Relaxed structures from a DFT study of these cases:
- a single Cu adatom on 4H-SiC(0001), with one H on each top Si atom
- a 2-atom Cu cluster on 4H-SiC(0001), with one H on each top Si atom
- a 3-atom Cu cluster on 4H-SiC(0001), with one H on each top Si atom
- a 4-atom Cu cluster on 4H-SiC(0001), with one H on each top Si atom
- a 5-atom Cu cluster on 4H-SiC(0001), with one H on each top Si atom
- a 6-atom Cu cluster on 4H-SiC(0001), with one H on each top Si atom

They can include metastable forms and reference structures, such as a clean host or a free molecule. Learned potentials proposed many of the starting structures, and made any amorphous part.

A slab (C48Cu2H24Si48), relaxed in r2SCAN+rVV10 with the first 36 atoms held:
122
Lattice="10.6518 0 0 -5.3259 9.2248 0 0 0 29.3" pbc="T T F"
H 0 0 2
H 5.326 0 2
H 2.663 1.537 2
H 7.989 1.537 2
H 0 3.075 2
H 5.326 3.075 2
H -2.663 4.612 2
H 2.663 4.612 2
H 0 6.15 2
H 5.326 6.15 2
H -2.663 7.687 2
H 2.663 7.687 2
C 0 0 3.098
C 5.326 0 3.098
C 2.663 1.537 3.098
C 7.989 1.537 3.098
C 0 3.075 3.098
C 5.326 3.075 3.098
C -2.663 4.612 3.098
C 2.663 4.612 3.098
C 0 6.15 3.098
C 5.326 6.15 3.098
C -2.663 7.687 3.098
C 2.663 7.687 3.098
Si 3.551 0 3.729
Si 8.876 0 3.729
Si 0.888 1.537 3.729
Si 6.214 1.537 3.729
Si -1.775 3.075 3.729
Si 3.551 3.075 3.729
Si 0.888 4.612 3.729
Si 6.214 4.612 3.729
Si -1.775 6.15 3.729
Si 3.551 6.15 3.729
Si -4.438 7.687 3.729
Si 0.888 7.687 3.729
C 3.551 -0.001 5.618
C 8.877 0 5.615
C 0.889 1.539 5.615
C 6.214 1.536 5.617
C -1.776 3.074 5.618
C 3.551 3.074 5.616
C 0.887 4.612 5.616
C 6.214 4.611 5.616
C -1.776 6.149 5.617
C 3.551 6.149 5.616
C -4.438 7.688 5.615
C 0.886 7.687 5.615
Si 0.001 0.002 6.241
Si 2.663 1.537 6.246
Si 7.988 1.536 6.246
Si 0 3.074 6.246
Si 5.327 3.072 6.244
Si 2.662 4.61 6.243
Si 7.988 4.611 6.247
Si -0.002 6.149 6.244
Si 5.327 6.148 6.241
Si -2.664 7.686 6.247
Si 2.661 7.687 6.241
Si 0 9.223 6.247
C 0.002 0.003 8.12
C 2.664 1.537 8.129
C 7.988 1.534 8.13
C 0 3.075 8.129
C 5.327 3.071 8.126
C 2.662 4.61 8.124
C 7.987 4.611 8.131
C -0.003 6.149 8.126
C 5.326 6.147 8.122
C -2.665 7.685 8.13
C 2.661 7.686 8.122
C 0 9.222 8.131
Si 4.44 7.69 8.742
Si 1.775 -0.001 8.763
Si -0.888 1.537 8.763
Si 4.438 1.535 8.766
Si 1.774 3.073 8.765
Si 7.1 3.072 8.766
Si -0.889 4.611 8.765
Si 4.437 4.608 8.755
Si 1.772 6.146 8.755
Si 7.098 6.148 8.766
Si -0.889 7.684 8.766
Si 1.775 9.22 8.766
C 4.437 4.607 10.643
C 1.773 6.145 10.643
C 4.443 7.694 10.623
C 1.775 0 10.654
C -0.887 1.537 10.654
C 4.44 1.535 10.657
C 1.776 3.075 10.659
C 7.1 3.07 10.657
C -0.89 4.612 10.657
C 7.092 6.148 10.667
C -0.891 7.684 10.657
C 1.779 9.216 10.667
Si 5.304 6.153 11.244
Si 2.678 7.67 11.244
Si 0 0 11.266
Si 2.664 1.537 11.276
Si 7.992 1.535 11.278
Si -0.001 3.075 11.275
Si 5.326 3.074 11.275
Si 2.665 4.615 11.269
Si 7.986 4.609 11.279
Si 0 6.149 11.275
Si -2.666 7.688 11.278
Si -0.002 9.22 11.28
H 2.664 1.534 12.763
H 7.995 1.538 12.766
H -0.003 3.074 12.763
H 5.319 3.087 12.763
H 7.987 4.606 12.767
H 2.695 4.667 12.768
H 0.015 6.15 12.763
H 5.248 6.174 12.787
H 2.722 7.633 12.787
H -2.665 7.692 12.766
H -0.004 9.22 12.767
H 5.31 9.196 12.756
Cu 3.788 6.564 13.661
Cu 3.659 6.326 15.86

A slab (C48Cu2H24Si48), relaxed in r2SCAN+rVV10 with the first 36 atoms held:
122
Lattice="10.6518 0 0 -5.3259 9.2248 0 0 0 29.3" pbc="T T F"
H 0 0 2
H 5.326 0 2
H 2.663 1.537 2
H 7.989 1.537 2
H 0 3.075 2
H 5.326 3.075 2
H -2.663 4.612 2
H 2.663 4.612 2
H 0 6.15 2
H 5.326 6.15 2
H -2.663 7.687 2
H 2.663 7.687 2
C 0 0 3.098
C 5.326 0 3.098
C 2.663 1.537 3.098
C 7.989 1.537 3.098
C 0 3.075 3.098
C 5.326 3.075 3.098
C -2.663 4.612 3.098
C 2.663 4.612 3.098
C 0 6.15 3.098
C 5.326 6.15 3.098
C -2.663 7.687 3.098
C 2.663 7.687 3.098
Si 3.551 0 3.729
Si 8.876 0 3.729
Si 0.888 1.537 3.729
Si 6.214 1.537 3.729
Si -1.775 3.075 3.729
Si 3.551 3.075 3.729
Si 0.888 4.612 3.729
Si 6.214 4.612 3.729
Si -1.775 6.15 3.729
Si 3.551 6.15 3.729
Si -4.438 7.687 3.729
Si 0.888 7.687 3.729
C 8.878 0.002 5.617
C 0.889 1.536 5.616
C 6.214 1.537 5.62
C -1.776 3.075 5.616
C 3.551 3.074 5.616
C 0.888 4.612 5.616
C 6.212 4.612 5.617
C -1.776 6.149 5.616
C 3.551 6.151 5.616
C -4.438 7.687 5.62
C 0.889 7.688 5.616
C -1.774 9.223 5.617
Si 0.001 0.001 6.248
Si 2.665 1.535 6.243
Si 7.99 1.538 6.248
Si 0 3.074 6.242
Si 5.325 3.075 6.248
Si 2.665 4.612 6.242
Si 7.986 4.612 6.243
Si 5.325 6.149 6.248
Si 0 6.151 6.241
Si -2.662 7.686 6.248
Si 2.665 7.69 6.243
Si 0.001 9.224 6.248
C 0.001 0.002 8.134
C 2.666 1.533 8.124
C 7.99 1.539 8.134
C 0 3.074 8.123
C 5.324 3.075 8.134
C 2.664 4.612 8.123
C 7.984 4.612 8.124
C 5.324 6.149 8.134
C 0 6.151 8.123
C -2.661 7.685 8.134
C 2.666 7.692 8.124
C 0.001 9.223 8.134
Si 1.778 3.071 8.747
Si -0.892 4.612 8.748
Si 1.778 6.154 8.746
Si 7.103 0.001 8.768
Si -0.886 1.54 8.771
Si 4.439 1.536 8.768
Si 7.1 3.076 8.768
Si 4.435 4.612 8.771
Si 7.1 6.149 8.768
Si -0.886 7.684 8.771
Si 4.439 7.689 8.767
Si -3.549 9.224 8.768
C 1.779 3.068 10.63
C -0.894 4.612 10.631
C 1.779 6.156 10.629
C 7.104 0.001 10.66
C -0.883 1.545 10.675
C 4.439 1.534 10.66
C 7.099 3.076 10.66
C 4.428 4.612 10.675
C 7.099 6.148 10.66
C -0.883 7.679 10.675
C 4.439 7.69 10.659
C -3.548 9.223 10.66
Si 2.636 4.612 11.25
Si 0.004 0 11.284
Si 5.33 -0.001 11.284
Si 2.663 1.538 11.274
Si 7.988 1.541 11.284
Si 0.013 3.096 11.253
Si 5.324 3.072 11.284
Si -2.662 4.612 11.274
Si 0.014 6.128 11.252
Si 5.324 6.153 11.284
Si -2.665 7.684 11.284
Si 2.663 7.687 11.273
H 5.333 0.004 12.773
H 7.981 1.541 12.773
H 2.649 1.562 12.763
H 5.327 3.067 12.773
H 0.078 3.202 12.787
H -2.635 4.612 12.763
H 2.526 4.614 12.791
H 0.076 6.027 12.789
H 5.327 6.157 12.773
H -2.671 7.684 12.773
H 2.649 7.663 12.763
H -5.319 9.22 12.773
Cu 0.921 4.625 13.558
Cu 0.857 4.606 15.775

A slab (C48Cu2H24Si48), relaxed in r2SCAN+rVV10 with the first 36 atoms held:
122
Lattice="10.6518 0 0 -5.3259 9.2248 0 0 0 29.3" pbc="T T F"
H 0 0 2
H 5.326 0 2
H 2.663 1.537 2
H 7.989 1.537 2
H 0 3.075 2
H 5.326 3.075 2
H -2.663 4.612 2
H 2.663 4.612 2
H 0 6.15 2
H 5.326 6.15 2
H -2.663 7.687 2
H 2.663 7.687 2
C 0 0 3.098
C 5.326 0 3.098
C 2.663 1.537 3.098
C 7.989 1.537 3.098
C 0 3.075 3.098
C 5.326 3.075 3.098
C -2.663 4.612 3.098
C 2.663 4.612 3.098
C 0 6.15 3.098
C 5.326 6.15 3.098
C -2.663 7.687 3.098
C 2.663 7.687 3.098
Si 3.551 0 3.729
Si 8.876 0 3.729
Si 0.888 1.537 3.729
Si 6.214 1.537 3.729
Si -1.775 3.075 3.729
Si 3.551 3.075 3.729
Si 0.888 4.612 3.729
Si 6.214 4.612 3.729
Si -1.775 6.15 3.729
Si 3.551 6.15 3.729
Si -4.438 7.687 3.729
Si 0.888 7.687 3.729
C 3.552 0 5.616
C 8.877 0 5.62
C 0.89 1.535 5.617
C 6.215 1.54 5.616
C -1.774 3.074 5.616
C 3.551 3.075 5.62
C 0.888 4.611 5.616
C 6.213 4.613 5.616
C -1.775 6.149 5.616
C 3.548 6.15 5.617
C 0.888 7.688 5.616
C 6.212 7.687 5.616
Si 0.001 -0.001 6.248
Si 5.328 0.003 6.243
Si 2.664 1.536 6.248
Si 7.99 1.539 6.248
Si 0.002 3.072 6.243
Si 5.327 3.076 6.248
Si 2.663 4.612 6.248
Si 7.988 4.611 6.242
Si 0.002 6.149 6.241
Si 5.323 6.15 6.243
Si -2.664 7.688 6.241
Si 2.662 7.688 6.249
C 5.329 0.004 8.124
C 2.665 1.535 8.134
C 7.99 1.54 8.134
C 0.004 3.071 8.124
C 5.328 3.076 8.134
C -2.663 4.612 8.123
C 2.661 4.613 8.134
C 0.002 6.149 8.123
C 5.321 6.15 8.124
C -2.663 7.688 8.123
C 2.66 7.687 8.134
C -5.324 9.223 8.134
Si -0.885 4.608 8.747
Si 7.096 6.149 8.747
Si -0.885 7.691 8.746
Si 7.102 0.002 8.768
Si -0.886 1.537 8.767
Si 4.441 1.538 8.768
Si 1.776 3.072 8.768
Si 7.103 3.078 8.771
Si 4.437 4.613 8.767
Si 1.772 6.15 8.771
Si 4.437 7.687 8.768
Si -3.548 9.221 8.771
C -0.884 4.606 10.631
C 7.095 6.15 10.63
C -0.884 7.693 10.629
C 7.102 0.003 10.659
C -0.884 1.536 10.659
C 4.442 1.538 10.659
C 1.776 3.071 10.66
C 7.107 3.084 10.675
C 4.435 4.614 10.659
C 1.765 6.15 10.675
C 4.436 7.686 10.659
C -3.545 9.216 10.675
Si 5.326 -0.001 11.273
Si 2.667 1.537 11.284
Si 7.993 1.538 11.283
Si 0 3.075 11.274
Si 5.325 3.079 11.283
Si -2.65 4.635 11.253
Si 2.66 4.609 11.284
Si 5.326 6.15 11.274
Si -0.026 6.15 11.253
Si -2.649 7.665 11.253
Si 2.661 7.69 11.284
Si 5.325 9.221 11.284
H 2.672 1.543 12.772
H 7.995 1.531 12.772
H -0.013 3.098 12.763
H 5.318 3.077 12.772
H 2.664 4.604 12.773
H -2.592 4.737 12.794
H -0.138 6.153 12.792
H 5.353 6.15 12.763
H -2.588 7.565 12.791
H 2.664 7.697 12.773
H -0.016 9.196 12.762
H 5.319 9.221 12.773
Cu -1.772 6.142 13.54
Cu -1.782 6.14 15.757

A slab (C48Cu2H24Si48), relaxed in r2SCAN+rVV10 with the first 36 atoms held:
122
Lattice="10.6518 0 0 -5.3259 9.2248 0 0 0 29.3" pbc="T T F"
H 0 0 2
H 5.326 0 2
H 2.663 1.537 2
H 7.989 1.537 2
H 0 3.075 2
H 5.326 3.075 2
H -2.663 4.612 2
H 2.663 4.612 2
H 0 6.15 2
H 5.326 6.15 2
H -2.663 7.687 2
H 2.663 7.687 2
C 0 0 3.098
C 5.326 0 3.098
C 2.663 1.537 3.098
C 7.989 1.537 3.098
C 0 3.075 3.098
C 5.326 3.075 3.098
C -2.663 4.612 3.098
C 2.663 4.612 3.098
C 0 6.15 3.098
C 5.326 6.15 3.098
C -2.663 7.687 3.098
C 2.663 7.687 3.098
Si 3.551 0 3.729
Si 8.876 0 3.729
Si 0.888 1.537 3.729
Si 6.214 1.537 3.729
Si -1.775 3.075 3.729
Si 3.551 3.075 3.729
Si 0.888 4.612 3.729
Si 6.214 4.612 3.729
Si -1.775 6.15 3.729
Si 3.551 6.15 3.729
Si -4.438 7.687 3.729
Si 0.888 7.687 3.729
C 3.55 0 5.616
C 0.885 1.537 5.616
C 6.214 1.537 5.616
C -1.775 3.075 5.616
C 3.55 3.074 5.616
C 0.888 4.612 5.619
C 6.214 4.613 5.616
C 3.552 6.147 5.616
C -1.774 6.151 5.616
C -4.438 7.687 5.62
C 0.888 7.686 5.616
C 3.551 9.223 5.616
Si 2.659 1.536 6.243
Si 7.99 1.536 6.241
Si -0.001 3.073 6.248
Si 5.325 3.075 6.241
Si -2.662 4.614 6.243
Si 2.663 4.61 6.248
Si 0 6.149 6.248
Si 5.326 6.147 6.248
Si -2.663 7.687 6.248
Si 2.664 7.683 6.243
Si -0.001 9.222 6.241
Si 5.324 9.224 6.248
C 2.657 1.535 8.123
C 7.989 1.535 8.122
C -0.003 3.073 8.133
C 5.324 3.074 8.122
C -2.661 4.615 8.123
C 2.663 4.609 8.134
C 0 6.15 8.134
C 5.326 6.146 8.134
C -2.662 7.687 8.134
C 2.665 7.681 8.123
C -0.001 9.222 8.123
C 5.323 9.223 8.133
Si 4.433 1.535 8.746
Si 7.103 3.076 8.746
Si 1.776 9.218 8.746
Si 9.76 1.535 8.77
Si 1.773 3.071 8.767
Si -0.889 4.611 8.767
Si 4.439 4.607 8.77
Si -3.55 6.148 8.767
Si 1.776 6.146 8.767
Si -0.887 7.688 8.77
Si 4.437 7.683 8.767
Si -3.553 9.223 8.767
C 4.431 1.536 10.629
C 7.104 3.079 10.628
C 1.778 9.217 10.629
C 1.772 0 10.659
C 9.754 1.536 10.674
C 1.773 3.071 10.659
C -0.889 4.613 10.659
C 4.443 4.602 10.674
C -3.549 6.149 10.659
C 1.777 6.147 10.659
C -0.883 7.694 10.674
C 4.437 7.683 10.659
Si 7.963 1.536 11.25
Si 5.339 3.051 11.25
Si 5.339 0.022 11.251
Si 2.664 1.536 11.273
Si -0.002 3.076 11.283
Si 2.661 4.608 11.283
Si 7.988 4.61 11.274
Si 0.003 6.149 11.283
Si 5.329 6.148 11.283
Si -2.665 7.689 11.283
Si 2.662 7.688 11.274
Si 5.324 9.221 11.283
H 5.398 0.126 12.787
H 2.695 1.536 12.763
H 7.844 1.537 12.786
H 5.398 2.948 12.787
H 0.002 3.081 12.771
H 2.655 4.608 12.771
H 7.971 4.581 12.764
H 0.006 6.143 12.772
H 5.331 6.154 12.772
H -2.672 7.689 12.772
H 2.646 7.714 12.763
H 5.327 9.215 12.771
Cu 6.212 1.54 13.556
Cu 6.223 1.542 15.771

A slab (C48Cu2H24Si48), relaxed in r2SCAN+rVV10 with the first 36 atoms held:
122
Lattice="10.6518 0 0 -5.3259 9.2248 0 0 0 29.3" pbc="T T F"
H 0 0 2
H 5.326 0 2
H 2.663 1.537 2
H 7.989 1.537 2
H 0 3.075 2
H 5.326 3.075 2
H -2.663 4.612 2
H 2.663 4.612 2
H 0 6.15 2
H 5.326 6.15 2
H -2.663 7.687 2
H 2.663 7.687 2
C 0 0 3.098
C 5.326 0 3.098
C 2.663 1.537 3.098
C 7.989 1.537 3.098
C 0 3.075 3.098
C 5.326 3.075 3.098
C -2.663 4.612 3.098
C 2.663 4.612 3.098
C 0 6.15 3.098
C 5.326 6.15 3.098
C -2.663 7.687 3.098
C 2.663 7.687 3.098
Si 3.551 0 3.729
Si 8.876 0 3.729
Si 0.888 1.537 3.729
Si 6.214 1.537 3.729
Si -1.775 3.075 3.729
Si 3.551 3.075 3.729
Si 0.888 4.612 3.729
Si 6.214 4.612 3.729
Si -1.775 6.15 3.729
Si 3.551 6.15 3.729
Si -4.438 7.687 3.729
Si 0.888 7.687 3.729
C 3.551 0 5.62
C 8.877 0 5.616
C 0.889 1.54 5.616
C 6.215 1.535 5.616
C -1.775 3.075 5.619
C 3.552 3.074 5.616
C 0.887 4.612 5.616
C 6.214 4.611 5.616
C -1.778 6.15 5.616
C 3.551 6.149 5.616
C -4.438 7.688 5.616
C 0.887 7.687 5.616
Si 0.002 0.002 6.242
Si 2.663 1.538 6.248
Si 7.989 1.536 6.248
Si 0.001 3.075 6.248
Si 5.328 3.072 6.243
Si -2.664 4.612 6.248
Si 2.662 4.61 6.241
Si -0.003 6.149 6.243
Si 5.328 6.149 6.241
Si -2.664 7.687 6.248
Si 2.662 7.688 6.241
Si 0.001 9.223 6.248
C 0.003 0.004 8.123
C 2.664 1.539 8.133
C 7.989 1.535 8.133
C 0.001 3.076 8.133
C 5.328 3.07 8.123
C 2.663 4.61 8.122
C 7.987 4.612 8.133
C -0.005 6.149 8.123
C 5.327 6.149 8.122
C -2.665 7.686 8.133
C 2.662 7.687 8.122
C 0.001 9.222 8.133
Si 4.441 4.607 8.747
Si 1.771 6.148 8.747
Si 4.441 7.691 8.745
Si 1.775 0.001 8.767
Si -0.887 1.538 8.766
Si 4.44 1.535 8.767
Si 1.777 3.077 8.77
Si 7.101 3.072 8.767
Si -0.89 4.612 8.767
Si 7.098 6.149 8.77
Si -0.889 7.685 8.767
Si 1.777 9.22 8.77
C 4.441 4.606 10.629
C 1.769 6.148 10.629
C 4.442 7.693 10.626
C 1.775 0.002 10.658
C -0.886 1.538 10.658
C 4.441 1.535 10.658
C 1.78 3.082 10.674
C 7.101 3.071 10.659
C -0.89 4.613 10.658
C 7.091 6.149 10.674
C -0.89 7.685 10.659
C 1.78 9.215 10.674
Si 5.298 6.15 11.248
Si 2.677 7.663 11.249
Si 2.667 1.537 11.283
Si 7.993 1.536 11.283
Si -0.002 3.077 11.283
Si 5.326 3.075 11.273
Si 2.676 4.633 11.253
Si 7.986 4.609 11.283
Si 0.001 6.149 11.273
Si -2.665 7.69 11.283
Si -5.326 9.224 11.271
Si -0.002 9.22 11.283
H 2.669 1.531 12.771
H 7.996 1.542 12.771
H -0.008 3.077 12.771
H 5.312 3.099 12.761
H 7.99 4.603 12.771
H 2.741 4.744 12.785
H 0.028 6.149 12.761
H 5.188 6.152 12.788
H 2.736 7.567 12.788
H -2.662 7.696 12.771
H -0.008 9.221 12.771
H 5.311 9.198 12.76
Cu 3.573 6.182 13.551
Cu 3.532 6.128 15.768

A slab (C48Cu2H24Si48), relaxed in r2SCAN+rVV10 with the first 36 atoms held:
122
Lattice="10.6518 0 0 -5.3259 9.2248 0 0 0 29.3" pbc="T T F"
H 0 0 2
H 5.326 0 2
H 2.663 1.537 2
H 7.989 1.537 2
H 0 3.075 2
H 5.326 3.075 2
H -2.663 4.612 2
H 2.663 4.612 2
H 0 6.15 2
H 5.326 6.15 2
H -2.663 7.687 2
H 2.663 7.687 2
C 0 0 3.098
C 5.326 0 3.098
C 2.663 1.537 3.098
C 7.989 1.537 3.098
C 0 3.075 3.098
C 5.326 3.075 3.098
C -2.663 4.612 3.098
C 2.663 4.612 3.098
C 0 6.15 3.098
C 5.326 6.15 3.098
C -2.663 7.687 3.098
C 2.663 7.687 3.098
Si 3.551 0 3.729
Si 8.876 0 3.729
Si 0.888 1.537 3.729
Si 6.214 1.537 3.729
Si -1.775 3.075 3.729
Si 3.551 3.075 3.729
Si 0.888 4.612 3.729
Si 6.214 4.612 3.729
Si -1.775 6.15 3.729
Si 3.551 6.15 3.729
Si -4.438 7.687 3.729
Si 0.888 7.687 3.729
C 3.551 0 5.618
C 8.877 0 5.617
C 0.888 1.537 5.617
C 6.215 1.538 5.618
C -1.775 3.075 5.618
C 3.552 3.075 5.617
C 0.888 4.612 5.617
C 6.214 4.612 5.616
C -1.775 6.149 5.617
C 3.551 6.15 5.618
C -4.438 7.688 5.617
C 0.888 7.688 5.616
Si 0 0.001 6.248
Si 5.327 0.001 6.247
Si 2.664 1.538 6.245
Si 7.991 1.537 6.248
Si 0.001 3.074 6.245
Si 5.327 3.075 6.246
Si -2.664 4.613 6.244
Si 2.664 4.613 6.245
Si 0.001 6.151 6.243
Si 5.328 6.15 6.245
Si -2.663 7.687 6.246
Si 2.663 7.689 6.245
C 0 0.002 8.13
C 5.327 0.002 8.131
C 2.664 1.539 8.129
C 7.992 1.537 8.134
C 0.002 3.075 8.131
C 5.328 3.075 8.13
C -2.664 4.613 8.129
C 2.665 4.614 8.131
C 0.002 6.152 8.126
C 5.329 6.15 8.127
C -2.663 7.687 8.128
C 2.662 7.689 8.127
Si 1.773 0 8.768
Si 7.104 0 8.767
Si -0.883 1.535 8.774
Si 4.439 1.538 8.764
Si 1.779 3.075 8.758
Si 7.103 3.075 8.765
Si -0.888 4.616 8.751
Si 4.442 4.615 8.763
Si -3.55 6.152 8.765
Si 1.778 6.153 8.762
Si -0.888 7.69 8.762
Si 4.44 7.689 8.765
C -0.89 4.618 10.643
C 4.435 7.678 10.64
C -3.548 9.222 10.647
C 7.106 0 10.663
C -0.883 1.535 10.68
C 4.439 1.538 10.659
C 1.779 3.074 10.662
C 7.101 3.074 10.66
C 4.44 4.609 10.656
C 1.775 6.149 10.657
C -3.551 6.152 10.662
C -0.885 7.688 10.654
Si 0.003 3.082 11.22
Si 2.661 1.522 11.269
Si 7.992 1.538 11.28
Si 5.325 3.074 11.274
Si 2.668 4.616 11.269
Si 7.986 4.613 11.268
Si 0.001 6.155 11.263
Si 5.319 6.155 11.271
Si -2.664 7.696 11.271
Si 2.675 7.685 11.271
Si 0.002 9.224 11.273
Si 5.335 9.186 11.388
H 2.655 1.54 12.766
H 7.989 1.547 12.776
H 5.325 3.076 12.765
H 0 3.609 12.758
H -2.635 4.604 12.761
H 2.659 4.604 12.763
H -0.011 6.137 12.756
H 5.312 6.153 12.764
H -2.659 7.704 12.766
H 2.68 7.679 12.764
H -0.003 9.222 12.764
Cu 0.081 0.132 13.6
Cu 0.134 2.387 13.666
H 0.167 1.277 14.826

A slab (C48Cu2H24Si48), relaxed in PBEsol with the first 36 atoms held:
122
Lattice="10.6518 0 0 -5.3259 9.2248 0 0 0 29.3" pbc="T T F"
H 0 0 2
H 5.326 0 2
H 2.663 1.537 2
H 7.989 1.537 2
H 0 3.075 2
H 5.326 3.075 2
H -2.663 4.612 2
H 2.663 4.612 2
H 0 6.15 2
H 5.326 6.15 2
H -2.663 7.687 2
H 2.663 7.687 2
C 0 0 3.098
C 5.326 0 3.098
C 2.663 1.537 3.098
C 7.989 1.537 3.098
C 0 3.075 3.098
C 5.326 3.075 3.098
C -2.663 4.612 3.098
C 2.663 4.612 3.098
C 0 6.15 3.098
C 5.326 6.15 3.098
C -2.663 7.687 3.098
C 2.663 7.687 3.098
Si 3.551 0 3.729
Si 8.876 0 3.729
Si 0.888 1.537 3.729
Si 6.214 1.537 3.729
Si -1.775 3.075 3.729
Si 3.551 3.075 3.729
Si 0.888 4.612 3.729
Si 6.214 4.612 3.729
Si -1.775 6.15 3.729
Si 3.551 6.15 3.729
Si -4.438 7.687 3.729
Si 0.888 7.687 3.729
C 8.878 0.002 5.617
C 0.889 1.536 5.617
C 6.214 1.537 5.621
C -1.776 3.075 5.617
C 3.551 3.074 5.617
C 0.888 4.612 5.617
C 6.211 4.612 5.617
C -1.776 6.15 5.616
C 3.551 6.151 5.617
C -4.438 7.687 5.621
C 0.889 7.688 5.617
C -1.774 9.222 5.617
Si 2.665 1.534 6.244
Si 0 3.073 6.243
Si 2.665 4.612 6.243
Si 7.986 4.612 6.244
Si -0.001 6.151 6.243
Si 2.665 7.69 6.244
Si 0 0.001 6.25
Si 7.99 1.538 6.251
Si 5.325 3.075 6.25
Si 5.325 6.149 6.25
Si -2.662 7.686 6.251
Si 0 9.223 6.25
C 0.001 0.003 8.138
C 2.666 1.532 8.126
C 7.991 1.539 8.138
C -0.001 3.073 8.126
C 5.324 3.076 8.138
C 2.665 4.612 8.125
C 7.983 4.612 8.126
C 5.324 6.149 8.138
C -0.001 6.151 8.125
C -2.661 7.685 8.138
C 2.666 7.692 8.126
C 0.001 9.222 8.138
Si 1.778 3.07 8.748
Si -0.893 4.612 8.748
Si 1.778 6.154 8.748
Si 7.103 0.001 8.771
Si -0.885 1.541 8.778
Si 4.439 1.535 8.771
Si 7.1 3.076 8.771
Si 4.434 4.612 8.777
Si 7.1 6.149 8.771
Si -0.885 7.683 8.778
Si 4.439 7.689 8.771
Si -3.549 9.224 8.771
C 1.781 3.067 10.63
C -0.897 4.612 10.63
C 1.78 6.158 10.63
C 7.104 0.002 10.664
C -0.881 1.549 10.686
C 4.439 1.533 10.664
C 7.098 3.076 10.664
C 4.425 4.612 10.684
C 7.098 6.148 10.664
C -0.881 7.676 10.685
C 4.439 7.691 10.664
C -3.547 9.222 10.664
Si 0.005 0 11.29
Si 5.331 -0.001 11.29
Si 2.663 1.537 11.278
Si 7.987 1.541 11.29
Si 0.018 3.105 11.259
Si 5.323 3.071 11.29
Si -2.663 4.612 11.278
Si 2.63 4.612 11.259
Si 0.017 6.12 11.259
Si 5.323 6.153 11.29
Si -2.665 7.683 11.29
Si 2.663 7.688 11.278
H 5.336 0.009 12.792
H 7.975 1.54 12.792
H 2.648 1.563 12.78
H 5.328 3.063 12.792
H 0.079 3.211 12.823
H -2.634 4.612 12.78
H 2.515 4.613 12.824
H 0.078 6.017 12.823
H 5.329 6.162 12.792
H -2.676 7.683 12.792
H 2.648 7.661 12.78
H -5.316 9.215 12.792
Cu 0.899 4.617 13.486
Cu 0.925 4.624 15.709

A slab (C48Cu2H24Si48), relaxed in rev-vdW-DF2 with the first 36 atoms held:
122
Lattice="10.6518 0 0 -5.3259 9.2248 0 0 0 29.3" pbc="T T F"
H 0 0 2
H 5.326 0 2
H 2.663 1.537 2
H 7.989 1.537 2
H 0 3.075 2
H 5.326 3.075 2
H -2.663 4.612 2
H 2.663 4.612 2
H 0 6.15 2
H 5.326 6.15 2
H -2.663 7.687 2
H 2.663 7.687 2
C 0 0 3.098
C 5.326 0 3.098
C 2.663 1.537 3.098
C 7.989 1.537 3.098
C 0 3.075 3.098
C 5.326 3.075 3.098
C -2.663 4.612 3.098
C 2.663 4.612 3.098
C 0 6.15 3.098
C 5.326 6.15 3.098
C -2.663 7.687 3.098
C 2.663 7.687 3.098
Si 3.551 0 3.729
Si 8.876 0 3.729
Si 0.888 1.537 3.729
Si 6.214 1.537 3.729
Si -1.775 3.075 3.729
Si 3.551 3.075 3.729
Si 0.888 4.612 3.729
Si 6.214 4.612 3.729
Si -1.775 6.15 3.729
Si 3.551 6.15 3.729
Si -4.438 7.687 3.729
Si 0.888 7.687 3.729
C 8.878 0.002 5.624
C 0.889 1.536 5.623
C 6.214 1.537 5.627
C -1.776 3.075 5.624
C 3.551 3.074 5.623
C 0.888 4.612 5.624
C 6.212 4.612 5.624
C -1.776 6.149 5.624
C 3.551 6.151 5.623
C -4.438 7.687 5.627
C 0.889 7.688 5.623
C -1.774 9.223 5.624
Si 0.001 0.001 6.262
Si 2.665 1.535 6.257
Si 7.99 1.538 6.262
Si 0 3.074 6.256
Si 5.325 3.075 6.262
Si 2.665 4.612 6.256
Si 7.987 4.612 6.258
Si 5.325 6.149 6.262
Si 0 6.151 6.256
Si -2.662 7.687 6.262
Si 2.665 7.689 6.257
Si 0 9.224 6.262
C 2.666 1.533 8.146
C 0 3.074 8.145
C 2.665 4.612 8.145
C 7.985 4.612 8.146
C 0 6.151 8.145
C 2.666 7.691 8.146
C 0.001 0.001 8.154
C 7.99 1.539 8.154
C 5.325 3.075 8.154
C 5.325 6.149 8.154
C -2.662 7.686 8.154
C 0.001 9.223 8.154
Si 1.777 -0.001 8.793
Si 7.103 0.001 8.793
Si -0.886 1.539 8.796
Si 4.439 1.536 8.793
Si 1.778 3.071 8.775
Si 7.1 3.075 8.793
Si -0.891 4.612 8.775
Si 4.436 4.612 8.796
Si 7.1 6.149 8.793
Si 1.778 6.153 8.775
Si -0.886 7.685 8.796
Si 4.439 7.688 8.793
C 7.104 0.001 10.693
C -0.884 1.544 10.706
C 4.439 1.535 10.693
C 1.778 3.07 10.666
C 7.099 3.076 10.693
C -0.893 4.612 10.667
C 4.431 4.612 10.706
C 7.099 6.149 10.693
C 1.779 6.155 10.666
C -0.884 7.681 10.706
C 4.439 7.69 10.693
C -3.548 9.223 10.693
Si 0.004 0 11.324
Si 5.329 0 11.324
Si 2.663 1.538 11.315
Si 7.988 1.54 11.324
Si 0.011 3.093 11.293
Si 5.324 3.072 11.324
Si -2.662 4.612 11.315
Si 2.641 4.612 11.292
Si 0.011 6.131 11.293
Si 5.324 6.152 11.324
Si -2.664 7.684 11.324
Si 2.663 7.687 11.314
H 5.332 0.005 12.823
H 7.982 1.54 12.822
H 2.652 1.557 12.814
H 5.328 3.067 12.823
H 0.072 3.197 12.834
H -2.641 4.612 12.814
H 2.523 4.613 12.835
H 0.073 6.028 12.834
H 5.328 6.157 12.822
H -2.67 7.685 12.823
H 2.652 7.668 12.814
H -5.32 9.22 12.822
Cu 0.901 4.618 13.735
Cu 0.88 4.597 15.979
